Relaxed structures from a DFT study of these cases:
- the reaction RuO4 → RuO4* (between the inhibitors) at a full inhibitor layer of aniline (bound by aniline → C6H6N* + ½ H2; 5.4 per nm²), less one molecule per cell, on bare Cu(111)
- the reaction RuO4 → RuO3* + O* at a full inhibitor layer of aniline (bound by aniline → C6H6N* + ½ H2; 5.4 per nm²), less one molecule per cell, on bare Cu(111)
- the reaction [C6H5N]H* + RuO4 → [C6H5N]ORuO2(OH)* at a full inhibitor layer of aniline (bound by aniline → C6H6N* + ½ H2; 5.4 per nm²), less one molecule per cell, on bare Cu(111)
- the reaction [C6H5N]H* + RuO4 → [C6H5N]ORuO2(OH)* at a full inhibitor layer of aniline (bound by aniline → C6H6N* + ½ H2; 5.4 per nm²) on bare Cu(111)
- RuO4 adsorbed on a full inhibitor layer of aniline (bound by aniline → C6H6N* + ½ H2; 5.4 per nm²) on bare Cu(111)
- RuO4 adsorbed on a full inhibitor layer of aniline (bound by aniline → C6H6N* + ½ H2; 5.4 per nm²), less one molecule per cell, on bare Cu(111)
- the reaction RuO4 → RuO3* + O* at a full inhibitor layer of aniline (bound by aniline → C6H6N* + ½ H2; 5.4 per nm²) on bare Cu(111)

They can include metastable forms and reference structures, such as a clean host or a free molecule. Learned potentials proposed many of the starting structures, and made any amorphous part.

A slab (C48Cu108H48N8O4Ru), relaxed in r2SCAN+rVV10 with the first 54 atoms held:
217
Lattice="13.0813 0 0 -6.5407 11.3288 0 0 0 30" pbc="T T F"
Cu 2.907 0 6
Cu 7.267 0 6
Cu 11.628 0 6
Cu 0.727 1.259 6
Cu 5.087 1.259 6
Cu 9.448 1.259 6
Cu -1.454 2.518 6
Cu 2.907 2.518 6
Cu 7.267 2.518 6
Cu 0.727 3.776 6
Cu 5.087 3.776 6
Cu 9.448 3.776 6
Cu -1.454 5.035 6
Cu 2.907 5.035 6
Cu 7.267 5.035 6
Cu -3.634 6.294 6
Cu 0.727 6.294 6
Cu 5.087 6.294 6
Cu -1.454 7.553 6
Cu 2.907 7.553 6
Cu 7.267 7.553 6
Cu -3.634 8.811 6
Cu 0.727 8.811 6
Cu 5.087 8.811 6
Cu -5.814 10.07 6
Cu -1.453 10.07 6
Cu 2.907 10.07 6
Cu 1.454 0 8.056
Cu 5.814 0 8.056
Cu 10.174 0 8.056
Cu -0.727 1.259 8.056
Cu 3.634 1.259 8.056
Cu 7.994 1.259 8.056
Cu 1.454 2.518 8.056
Cu 5.814 2.518 8.056
Cu 10.174 2.518 8.056
Cu -0.727 3.776 8.056
Cu 3.634 3.776 8.056
Cu 7.994 3.776 8.056
Cu -2.907 5.035 8.056
Cu 1.454 5.035 8.056
Cu 5.814 5.035 8.056
Cu -0.727 6.294 8.056
Cu 3.634 6.294 8.056
Cu 7.994 6.294 8.056
Cu -2.907 7.553 8.056
Cu 1.454 7.553 8.056
Cu 5.814 7.553 8.056
Cu -5.087 8.811 8.056
Cu -0.727 8.811 8.056
Cu 3.634 8.811 8.056
Cu -2.907 10.07 8.056
Cu 1.454 10.07 8.056
Cu 5.814 10.07 8.056
Cu 8.682 0.003 10.064
Cu 6.528 1.212 10.089
Cu 2.173 1.284 10.137
Cu 10.898 1.257 10.1
Cu 4.348 2.503 10.087
Cu 8.715 2.522 10.085
Cu 10.893 3.746 10.09
Cu 2.184 3.78 10.11
Cu 6.49 3.751 10.097
Cu 0.017 5.045 10.078
Cu 4.328 5.007 10.136
Cu 8.743 4.995 10.131
Cu -2.226 6.276 10.094
Cu 2.193 6.319 10.123
Cu 6.561 6.273 10.09
Cu 0.026 7.545 10.13
Cu 4.37 7.541 10.08
Cu -2.193 8.792 10.072
Cu 2.172 8.8 10.078
Cu -0.04 10.044 10.131
Cu 4.386 10.04 10.064
Cu -4.353 10.055 10.111
Cu -6.518 11.32 10.096
Cu -2.227 11.307 10.125
Cu -0.023 2.476 10.158
Cu 8.721 7.543 10.156
Cu 6.54 8.745 10.167
Cu -1.43 5.036 12.021
Cu -1.442 7.5 12.035
Cu 2.919 10.159 11.977
Cu 11.634 0.009 12.064
Cu 5.085 1.217 12.065
Cu 9.416 1.225 12.084
Cu 7.255 2.446 12.066
Cu 0.718 3.76 12.072
Cu 7.255 4.926 12.06
Cu 5.123 6.25 12.057
Cu 3.028 7.666 12.131
Cu 7.261 10.014 12.074
Cu 2.827 0.073 12.189
Cu -1.452 2.534 12.242
Cu 2.961 2.613 12.171
Cu 5.116 3.741 12.249
Cu 9.428 3.662 12.236
Cu 2.851 5.162 12.182
Cu 9.434 6.208 12.24
Cu 0.708 6.301 12.239
Cu -3.619 8.79 12.175
Cu 0.79 8.799 12.178
Cu 5.156 8.824 12.234
Cu -1.559 10.032 12.154
Cu 0.676 11.309 12.229
Cu 0.693 1.239 12.274
Cu 7.276 7.436 12.301
N 3.961 3.32 13.833
N 10.748 3.323 13.85
N 1.898 5.987 13.819
N 3.891 8.617 13.766
N -2.641 9.376 13.843
N 0.537 10.057 13.751
N 1.844 0.74 13.869
N 8.37 6.729 13.889
H -1.565 6.874 13.928
H 7.287 4.21 13.969
H -2.344 4.327 14.044
H 3.399 9.49 13.97
H -0.374 9.639 13.952
H 2.294 1.61 14.15
H 3.509 4.195 14.095
H 2.343 6.874 14.051
H 5.169 0.899 14.216
H 0.699 3.592 14.243
H -4.293 7.588 14.242
H 7.24 9.607 14.151
H -3.061 10.238 14.184
H 5.126 6.265 14.328
H 11.565 0.793 14.365
H 8.302 0.981 14.549
C 7.589 4.63 14.936
C -1.704 7.358 14.902
C 4.32 2.71 15.047
C 1.556 5.409 15.049
C 8.136 5.915 15.014
C 4.293 8.136 15.024
C -2.262 8.639 14.98
C 1.068 10.333 15.032
C 1.532 0.068 15.053
C 4.923 1.452 15.128
C 10.867 2.699 15.102
C 0.952 4.155 15.147
C -5.585 10.12 15.084
C 4.901 6.892 15.196
C 8.183 0.238 15.336
C 11.336 1.388 15.251
H 0.429 8.448 15.832
H -0.927 5.654 15.93
H 6.974 2.857 15.957
C -1.346 6.645 16.034
H 3.588 9.892 16.038
C 7.397 3.847 16.064
C 0.865 9.41 16.066
C 4.045 3.38 16.25
H 3.579 4.355 16.214
H 10.207 4.438 16.173
C 1.843 6.098 16.238
H 2.31 7.073 16.188
C 4.04 8.916 16.162
C 1.817 0.673 16.288
H 2.262 1.658 16.302
C 10.593 3.431 16.267
C 8.472 6.382 16.294
H 6.829 8.47 16.28
C -2.449 9.173 16.266
C 7.255 9.464 16.274
C 5.232 0.893 16.361
H 0.175 2.647 16.435
C 0.648 3.615 16.385
H -4.177 7.368 16.395
H -2.889 10.159 16.36
H -0.835 11.253 16.401
C 11.561 0.859 16.512
C 5.206 6.434 16.469
H 5.668 5.467 16.582
H 5.398 11.179 16.596
C 8.478 0.562 16.652
H 8.864 1.546 16.873
C 7.725 4.336 17.326
C -1.519 7.198 17.296
C 8.261 5.614 17.43
C -2.065 8.47 17.4
C 4.346 8.452 17.43
C 1.174 9.736 17.376
C 1.506 0.063 17.488
C 4.953 1.566 17.545
C 4.359 2.821 17.477
C 10.826 2.899 17.525
C 1.545 5.549 17.474
C -5.564 10.097 17.498
C 0.943 4.3 17.559
C 4.925 7.2 17.594
C 11.328 1.609 17.66
C 1.703 10.987 17.68
H 7.562 3.725 18.206
H -1.234 6.641 18.18
H 0.991 9.009 18.159
H 4.142 9.083 18.287
H 1.641 0.608 18.418
H 4.135 3.377 18.381
H 10.616 3.506 18.399
H 8.525 6.027 18.398
H 1.787 6.109 18.371
H -2.197 8.917 18.377
H 5.206 1.116 18.498
H 0.696 3.861 18.519
H 11.525 1.186 18.638
H 5.185 6.832 18.579
O 7.14 9.447 18.619
H 1.926 11.259 18.704
H -3.579 10.503 18.801
O -3.471 10.191 19.714
Ru -4.995 9.224 20.262
O 8.517 7.601 20.395
O -5.828 10.144 21.4

A slab (C42Cu108H42N7O4Ru), relaxed in r2SCAN+rVV10 with the first 54 atoms held:
204
Lattice="13.0813 0 0 -6.5407 11.3288 0 0 0 27.5" pbc="T T F"
Cu 2.907 0 6
Cu 7.267 0 6
Cu 11.628 0 6
Cu 0.727 1.259 6
Cu 5.087 1.259 6
Cu 9.448 1.259 6
Cu -1.454 2.518 6
Cu 2.907 2.518 6
Cu 7.267 2.518 6
Cu 0.727 3.776 6
Cu 5.087 3.776 6
Cu 9.448 3.776 6
Cu -1.454 5.035 6
Cu 2.907 5.035 6
Cu 7.267 5.035 6
Cu -3.634 6.294 6
Cu 0.727 6.294 6
Cu 5.087 6.294 6
Cu -1.454 7.553 6
Cu 2.907 7.553 6
Cu 7.267 7.553 6
Cu -3.634 8.811 6
Cu 0.727 8.811 6
Cu 5.087 8.811 6
Cu -5.814 10.07 6
Cu -1.453 10.07 6
Cu 2.907 10.07 6
Cu 1.454 0 8.055
Cu 5.814 0 8.055
Cu 10.174 0 8.055
Cu -0.727 1.259 8.055
Cu 3.634 1.259 8.055
Cu 7.994 1.259 8.055
Cu 1.454 2.518 8.055
Cu 5.814 2.518 8.055
Cu 10.174 2.518 8.055
Cu -0.727 3.776 8.055
Cu 3.634 3.776 8.055
Cu 7.994 3.776 8.055
Cu -2.907 5.035 8.055
Cu 1.454 5.035 8.055
Cu 5.814 5.035 8.055
Cu -0.727 6.294 8.055
Cu 3.634 6.294 8.055
Cu 7.994 6.294 8.055
Cu -2.907 7.553 8.055
Cu 1.454 7.553 8.055
Cu 5.814 7.553 8.055
Cu -5.087 8.811 8.055
Cu -0.727 8.811 8.055
Cu 3.634 8.811 8.055
Cu -2.907 10.07 8.055
Cu 1.454 10.07 8.055
Cu 5.814 10.07 8.055
Cu 8.687 0 10.069
Cu 6.533 1.213 10.095
Cu 10.893 1.232 10.078
Cu 2.174 1.279 10.141
Cu 0 2.475 10.117
Cu 4.346 2.501 10.085
Cu 8.714 2.514 10.069
Cu 6.492 3.749 10.093
Cu 2.176 3.779 10.115
Cu 10.905 3.751 10.075
Cu 4.322 5.004 10.135
Cu 8.731 5.027 10.094
Cu 0.005 5.052 10.096
Cu -2.219 6.277 10.107
Cu 2.188 6.318 10.131
Cu 6.55 6.279 10.088
Cu 0.027 7.547 10.144
Cu 4.364 7.539 10.086
Cu -2.187 8.787 10.076
Cu 2.178 8.8 10.091
Cu -0.033 10.046 10.132
Cu 4.387 10.036 10.077
Cu -4.354 10.057 10.116
Cu -6.522 11.318 10.103
Cu -2.225 11.304 10.126
Cu -4.36 7.55 10.157
Cu 6.537 8.748 10.167
Cu 7.263 4.937 12.038
Cu 2.929 10.163 11.997
Cu 11.624 0.006 12.094
Cu 5.098 1.217 12.062
Cu 9.451 1.269 12.103
Cu 7.289 2.461 12.066
Cu 11.602 2.489 12.127
Cu 0.674 3.738 12.07
Cu 9.463 3.728 12.112
Cu -1.482 4.983 12.086
Cu 5.112 6.24 12.058
Cu -1.432 7.484 12.057
Cu -1.528 10.029 12.147
Cu 7.256 10.014 12.08
Cu 2.821 0.086 12.2
Cu 2.96 2.601 12.171
Cu 5.119 3.736 12.233
Cu 2.826 5.133 12.183
Cu 3.017 7.642 12.156
Cu -3.608 8.799 12.175
Cu 0.797 8.801 12.193
Cu 5.143 8.81 12.244
Cu 0.706 11.322 12.22
Cu 0.669 1.242 12.287
Cu 9.442 6.239 12.253
Cu 0.694 6.286 12.253
Cu 7.271 7.436 12.287
N 3.975 3.312 13.819
N 1.851 5.895 13.84
N 3.927 8.487 13.8
N -2.585 9.426 13.801
N 0.656 10.098 13.766
N 1.816 0.781 13.865
H 7.222 4.315 13.879
N 8.349 6.818 13.883
H -1.611 6.865 13.984
H 3.441 9.353 14.038
H -0.26 9.723 14.017
H 0.456 3.582 14.125
H 3.499 4.171 14.092
H 2.335 6.749 14.113
H 7.143 9.682 14.081
H -3.016 10.287 14.137
H 5.331 0.959 14.164
H 2.259 1.649 14.164
H 5.156 6.101 14.289
H -4.367 7.687 14.269
H 8.737 0.883 14.422
C 7.725 4.621 14.806
C -1.685 7.417 14.928
C 1.524 0.067 15.04
C 4.379 2.707 15.023
C 1.438 5.285 15.035
C 8.238 5.914 14.95
C 4.37 7.976 15.036
C -2.199 8.717 14.957
C -5.606 10.129 15.026
C 1.284 10.35 15.006
C 5.065 1.492 15.083
C 0.73 4.081 15.061
C 8.562 0.186 15.242
C 4.973 6.723 15.171
H 7.321 2.716 15.689
C 7.733 3.705 15.847
H 0.487 8.566 15.899
H -1.013 5.722 16.038
C -1.349 6.747 16.094
H 6.869 8.412 16.137
C 1.029 9.487 16.081
H 3.798 9.756 16.094
H -0.222 2.571 16.243
C 4.073 3.343 16.235
H 3.527 4.276 16.216
C 8.674 6.281 16.232
C 4.189 8.751 16.191
C -2.361 9.317 16.212
C 7.3 9.402 16.19
H 5.985 0.018 16.329
C 1.882 0.602 16.288
C 5.447 0.954 16.304
H 2.331 1.585 16.333
C 0.333 3.503 16.258
C 1.747 5.892 16.264
H 2.299 6.827 16.273
H -2.784 10.311 16.267
C 5.348 6.254 16.424
H -4.046 7.288 16.397
C 8.948 0.524 16.533
H 5.827 5.29 16.507
H 9.477 1.454 16.701
C 8.221 4.071 17.097
C 8.669 5.374 17.281
C -1.484 7.371 17.33
O 11.862 0.65 17.354
C 4.531 8.266 17.442
C -1.999 8.659 17.378
C 1.405 9.836 17.367
C -5.406 9.937 17.419
C 5.151 1.602 17.497
C 4.457 2.805 17.452
C 0.656 4.108 17.471
C 1.367 5.304 17.459
C -4.855 11.212 17.458
C 5.108 7.008 17.567
C 2.075 11.032 17.605
H 8.231 3.359 17.913
H -1.219 6.839 18.236
H 1.165 9.17 18.188
H 9.032 5.693 18.251
H 4.375 8.895 18.312
H -2.139 9.164 18.328
H 7.526 9.365 18.327
H 1.974 0.331 18.402
H 5.464 1.172 18.44
H 4.206 3.334 18.364
H 0.366 3.647 18.406
H 1.629 5.792 18.392
H 5.398 6.623 18.538
H 2.336 11.317 18.617
Ru 11.656 0.982 19.007
O 10.41 2.129 19.177
O 0.023 1.61 19.639
O 4.702 10.881 19.828

A slab (C42Cu108H42N7O4Ru), relaxed in r2SCAN+rVV10 with the first 54 atoms held:
204
Lattice="13.0813 0 0 -6.5407 11.3288 0 0 0 27.5" pbc="T T F"
Cu 2.907 0 6
Cu 7.267 0 6
Cu 11.628 0 6
Cu 0.727 1.259 6
Cu 5.087 1.259 6
Cu 9.448 1.259 6
Cu -1.454 2.518 6
Cu 2.907 2.518 6
Cu 7.267 2.518 6
Cu 0.727 3.776 6
Cu 5.087 3.776 6
Cu 9.448 3.776 6
Cu -1.454 5.035 6
Cu 2.907 5.035 6
Cu 7.267 5.035 6
Cu -3.634 6.294 6
Cu 0.727 6.294 6
Cu 5.087 6.294 6
Cu -1.454 7.553 6
Cu 2.907 7.553 6
Cu 7.267 7.553 6
Cu -3.634 8.811 6
Cu 0.727 8.811 6
Cu 5.087 8.811 6
Cu -5.814 10.07 6
Cu -1.453 10.07 6
Cu 2.907 10.07 6
Cu 1.454 0 8.055
Cu 5.814 0 8.055
Cu 10.174 0 8.055
Cu -0.727 1.259 8.055
Cu 3.634 1.259 8.055
Cu 7.994 1.259 8.055
Cu 1.454 2.518 8.055
Cu 5.814 2.518 8.055
Cu 10.174 2.518 8.055
Cu -0.727 3.776 8.055
Cu 3.634 3.776 8.055
Cu 7.994 3.776 8.055
Cu -2.907 5.035 8.055
Cu 1.454 5.035 8.055
Cu 5.814 5.035 8.055
Cu -0.727 6.294 8.055
Cu 3.634 6.294 8.055
Cu 7.994 6.294 8.055
Cu -2.907 7.553 8.055
Cu 1.454 7.553 8.055
Cu 5.814 7.553 8.055
Cu -5.087 8.811 8.055
Cu -0.727 8.811 8.055
Cu 3.634 8.811 8.055
Cu -2.907 10.07 8.055
Cu 1.454 10.07 8.055
Cu 5.814 10.07 8.055
Cu 6.533 1.211 10.088
Cu 10.892 1.23 10.075
Cu 2.173 1.277 10.135
Cu -0.002 2.472 10.113
Cu 4.345 2.5 10.078
Cu 8.713 2.511 10.066
Cu 6.491 3.747 10.089
Cu 10.904 3.748 10.071
Cu 2.174 3.777 10.111
Cu 4.32 5.002 10.128
Cu 8.729 5.024 10.09
Cu 0.003 5.05 10.092
Cu -2.22 6.274 10.102
Cu 2.187 6.316 10.125
Cu 6.55 6.276 10.082
Cu 0.026 7.545 10.139
Cu 4.362 7.539 10.081
Cu -2.188 8.785 10.071
Cu 2.175 8.799 10.088
Cu -0.034 10.044 10.127
Cu 4.386 10.035 10.074
Cu -4.354 10.054 10.111
Cu -6.524 11.316 10.098
Cu -2.227 11.301 10.12
Cu 2.146 11.327 10.067
Cu 8.72 7.547 10.152
Cu 6.535 8.745 10.162
Cu 5.097 1.216 12.049
Cu 7.26 4.937 12.035
Cu 5.11 6.242 12.046
Cu -1.436 7.483 12.049
Cu 2.927 10.163 11.994
Cu 11.623 0.006 12.089
Cu 9.45 1.268 12.099
Cu 7.286 2.46 12.06
Cu 11.601 2.488 12.122
Cu 0.672 3.737 12.065
Cu 9.461 3.726 12.105
Cu -1.484 4.982 12.08
Cu 3.015 7.645 12.15
Cu -1.533 10.028 12.138
Cu 7.254 10.013 12.07
Cu 2.817 0.085 12.194
Cu 2.96 2.601 12.162
Cu 5.116 3.737 12.226
Cu 2.823 5.136 12.177
Cu 9.439 6.235 12.246
Cu 0.692 6.287 12.246
Cu -3.61 8.797 12.168
Cu 0.792 8.8 12.191
Cu 5.141 8.811 12.239
Cu 0.704 11.322 12.215
Cu 0.668 1.242 12.28
Cu 7.27 7.436 12.284
N 3.97 3.316 13.809
N 1.847 5.903 13.833
N 3.924 8.498 13.793
N -2.593 9.427 13.794
N 0.644 10.099 13.761
N 1.816 0.786 13.859
H 7.265 4.287 13.878
N 8.354 6.807 13.877
H -1.606 6.869 13.983
H 3.436 9.364 14.029
H -0.274 9.728 14.01
H 0.451 3.59 14.129
H 3.495 4.176 14.082
H 2.332 6.757 14.103
H 7.137 9.689 14.085
H -3.025 10.287 14.128
H 5.312 0.954 14.162
H 2.262 1.653 14.154
H 5.163 6.118 14.289
H -4.358 7.676 14.258
H 8.717 0.888 14.425
C 7.734 4.613 14.816
C -1.69 7.42 14.926
C 1.52 0.077 15.037
C 4.379 2.716 15.014
C 1.437 5.296 15.03
C 8.237 5.91 14.952
C 4.366 7.989 15.032
C -2.208 8.719 14.952
C -5.612 10.141 15.028
C 1.268 10.353 15.004
C 5.057 1.496 15.078
C 0.729 4.091 15.062
C 8.541 0.19 15.244
C 4.974 6.739 15.169
H 7.323 2.719 15.716
C 7.728 3.711 15.868
H 0.473 8.565 15.892
H -1.017 5.729 16.041
C -1.357 6.753 16.095
H 6.859 8.431 16.148
C 1.011 9.487 16.077
H 3.78 9.767 16.085
C 4.084 3.362 16.224
H 3.547 4.3 16.2
C 8.659 6.293 16.234
C 4.176 8.765 16.184
C -2.375 9.321 16.206
C 7.291 9.421 16.197
H 5.968 0.022 16.33
C 1.878 0.618 16.283
C 5.439 0.962 16.301
H 2.33 1.601 16.324
H -0.22 2.587 16.253
C 0.337 3.517 16.263
C 1.749 5.908 16.256
H 2.298 6.843 16.261
H -2.799 10.314 16.257
C 5.347 6.274 16.423
H -4.065 7.302 16.391
C 8.922 0.528 16.537
H 5.83 5.312 16.508
H 9.446 1.46 16.708
C 8.199 4.092 17.12
O 11.837 0.697 17.346
C 8.645 5.398 17.293
C -1.499 7.377 17.33
C 4.474 2.831 17.441
C 4.515 8.283 17.437
C -2.017 8.665 17.374
C 1.382 9.835 17.365
C -5.417 9.961 17.423
C 5.156 1.621 17.491
C 0.664 4.126 17.473
C 1.373 5.323 17.455
C -4.864 11.236 17.456
C 5.099 7.027 17.566
C 2.047 11.033 17.607
H 8.202 3.39 17.944
H -1.236 6.847 18.237
H 1.143 9.167 18.184
H 8.999 5.728 18.263
H 4.353 8.91 18.306
H -2.16 9.171 18.322
H 7.512 9.395 18.334
H 1.962 0.36 18.398
H 5.47 1.194 18.435
H 4.24 3.373 18.35
H 0.376 3.668 18.41
H 1.636 5.816 18.385
H 5.388 6.646 18.538
H 2.302 11.319 18.619
Ru 11.632 0.976 19.009
O 10.358 2.084 19.218
O -0.016 1.621 19.654
O 4.72 10.841 19.79

A slab (C42Cu108H42N7), relaxed in r2SCAN+rVV10 with the first 54 atoms held:
199
Lattice="13.0813 0 0 -6.5407 11.3288 0 0 0 27.5" pbc="T T F"
Cu 2.907 0 6
Cu 7.267 0 6
Cu 11.628 0 6
Cu 0.727 1.259 6
Cu 5.087 1.259 6
Cu 9.448 1.259 6
Cu -1.454 2.518 6
Cu 2.907 2.518 6
Cu 7.267 2.518 6
Cu 0.727 3.776 6
Cu 5.087 3.776 6
Cu 9.448 3.776 6
Cu -1.454 5.035 6
Cu 2.907 5.035 6
Cu 7.267 5.035 6
Cu -3.634 6.294 6
Cu 0.727 6.294 6
Cu 5.087 6.294 6
Cu -1.454 7.553 6
Cu 2.907 7.553 6
Cu 7.267 7.553 6
Cu -3.634 8.811 6
Cu 0.727 8.811 6
Cu 5.087 8.811 6
Cu -5.814 10.07 6
Cu -1.453 10.07 6
Cu 2.907 10.07 6
Cu 1.454 0 8.055
Cu 5.814 0 8.055
Cu 10.174 0 8.055
Cu -0.727 1.259 8.055
Cu 3.634 1.259 8.055
Cu 7.994 1.259 8.055
Cu 1.454 2.518 8.055
Cu 5.814 2.518 8.055
Cu 10.174 2.518 8.055
Cu -0.727 3.776 8.055
Cu 3.634 3.776 8.055
Cu 7.994 3.776 8.055
Cu -2.907 5.035 8.055
Cu 1.454 5.035 8.055
Cu 5.814 5.035 8.055
Cu -0.727 6.294 8.055
Cu 3.634 6.294 8.055
Cu 7.994 6.294 8.055
Cu -2.907 7.553 8.055
Cu 1.454 7.553 8.055
Cu 5.814 7.553 8.055
Cu -5.087 8.811 8.055
Cu -0.727 8.811 8.055
Cu 3.634 8.811 8.055
Cu -2.907 10.07 8.055
Cu 1.454 10.07 8.055
Cu 5.814 10.07 8.055
Cu 8.687 0 10.068
Cu 6.534 1.21 10.095
Cu 10.893 1.233 10.074
Cu 2.175 1.279 10.136
Cu -0.001 2.476 10.112
Cu 4.347 2.5 10.085
Cu 8.714 2.515 10.066
Cu 6.49 3.748 10.093
Cu 2.175 3.779 10.113
Cu 10.906 3.754 10.073
Cu 4.32 5.002 10.135
Cu 8.731 5.029 10.091
Cu 0.005 5.057 10.095
Cu -2.217 6.28 10.108
Cu 2.188 6.317 10.132
Cu 6.552 6.281 10.087
Cu 4.362 7.539 10.083
Cu -2.186 8.789 10.078
Cu 2.176 8.802 10.095
Cu -0.031 10.048 10.141
Cu 4.388 10.034 10.079
Cu -4.354 10.056 10.113
Cu -6.523 11.32 10.099
Cu -2.224 11.302 10.127
Cu -4.358 7.553 10.162
Cu 0.029 7.552 10.15
Cu 6.536 8.746 10.165
Cu 7.258 4.941 12.034
Cu 2.933 10.162 11.997
Cu 11.624 0.005 12.092
Cu 5.1 1.214 12.061
Cu 9.452 1.27 12.093
Cu 7.285 2.462 12.061
Cu 11.601 2.491 12.123
Cu 0.672 3.739 12.061
Cu 9.461 3.729 12.108
Cu -1.48 4.988 12.086
Cu 5.11 6.238 12.052
Cu -1.432 7.489 12.062
Cu 7.249 10.013 12.072
Cu 2.817 0.084 12.188
Cu 2.959 2.601 12.166
Cu 5.115 3.737 12.244
Cu 2.816 5.128 12.185
Cu 9.451 6.241 12.249
Cu 3.009 7.635 12.151
Cu -3.603 8.809 12.182
Cu 0.795 8.815 12.213
Cu 5.143 8.801 12.245
Cu -1.517 10.027 12.155
Cu 0.711 11.322 12.234
Cu 0.669 1.246 12.277
Cu 0.695 6.294 12.255
Cu 7.279 7.434 12.295
N 3.96 3.312 13.83
N 3.934 8.427 13.805
N -2.59 9.489 13.815
N 0.694 10.13 13.817
N 1.825 0.774 13.857
H 7.442 4.234 13.865
N 1.825 5.88 13.861
N 8.39 6.801 13.891
H 0.328 3.629 14.112
H 3.469 4.164 14.1
H 2.331 6.72 14.137
H -1.552 6.975 14.052
H 3.45 9.29 14.055
H 7.272 9.62 14.069
H -0.214 9.75 14.087
H -3.02 10.362 14.118
H 5.39 1.007 14.171
H 2.262 1.644 14.156
H 5.192 6.037 14.241
H 8.928 0.834 14.337
H -4.329 7.674 14.269
C 7.842 4.588 14.823
C 1.469 0.088 15.03
C 4.362 2.708 15.033
C 1.375 5.282 15.044
C 8.288 5.906 14.966
C -1.679 7.522 14.992
C 4.37 7.883 15.026
C -2.225 8.81 14.992
C -5.61 10.128 15.019
C 1.359 10.399 15.028
C 5.091 1.518 15.091
C 0.616 4.107 15.055
C 4.99 6.635 15.134
C 8.735 0.182 15.19
H 7.466 2.686 15.722
C 7.83 3.693 15.881
H 0.465 8.727 16.045
H -1.003 5.856 16.138
H 6.824 8.434 16.142
H 3.766 9.618 16.125
H -0.406 2.629 16.211
C 4.014 3.316 16.25
C 0.185 3.537 16.244
H 3.44 4.232 16.233
C -1.363 6.874 16.174
C 4.171 8.62 16.201
C -2.436 9.423 16.237
C 7.205 9.444 16.193
C 1.084 9.609 16.158
H 6.043 0.064 16.333
C 1.703 0.681 16.282
C 5.473 0.979 16.311
H 2.136 1.672 16.325
C 1.692 5.865 16.285
C 8.666 6.308 16.256
H 2.275 6.78 16.309
H -2.882 10.408 16.272
C 9.224 0.529 16.444
H 5.86 5.182 16.434
C 5.367 6.14 16.375
H -4.094 7.329 16.418
H 9.839 1.417 16.54
C 8.244 4.1 17.145
C 8.647 5.42 17.32
C -1.542 7.508 17.399
C 4.514 8.107 17.44
C -2.085 8.787 17.419
C -5.649 10.047 17.426
C 1.55 9.977 17.409
C 1.405 0.009 17.458
C 5.134 1.599 17.508
C 4.399 2.777 17.465
C 0.52 4.114 17.465
C 1.278 5.281 17.471
C 5.112 6.857 17.539
C 2.346 11.109 17.566
H 8.228 3.403 17.974
H 8.962 5.771 18.297
H -1.287 6.993 18.318
H 4.339 8.71 18.325
H 1.296 9.362 18.265
H 7.215 9.509 18.341
H 1.598 0.501 18.405
H 4.118 3.289 18.379
H 0.192 3.661 18.393
H 1.547 5.754 18.41
H -2.258 9.299 18.359
H 9.251 0.068 18.545
H 5.447 1.166 18.45
H 5.408 6.452 18.5
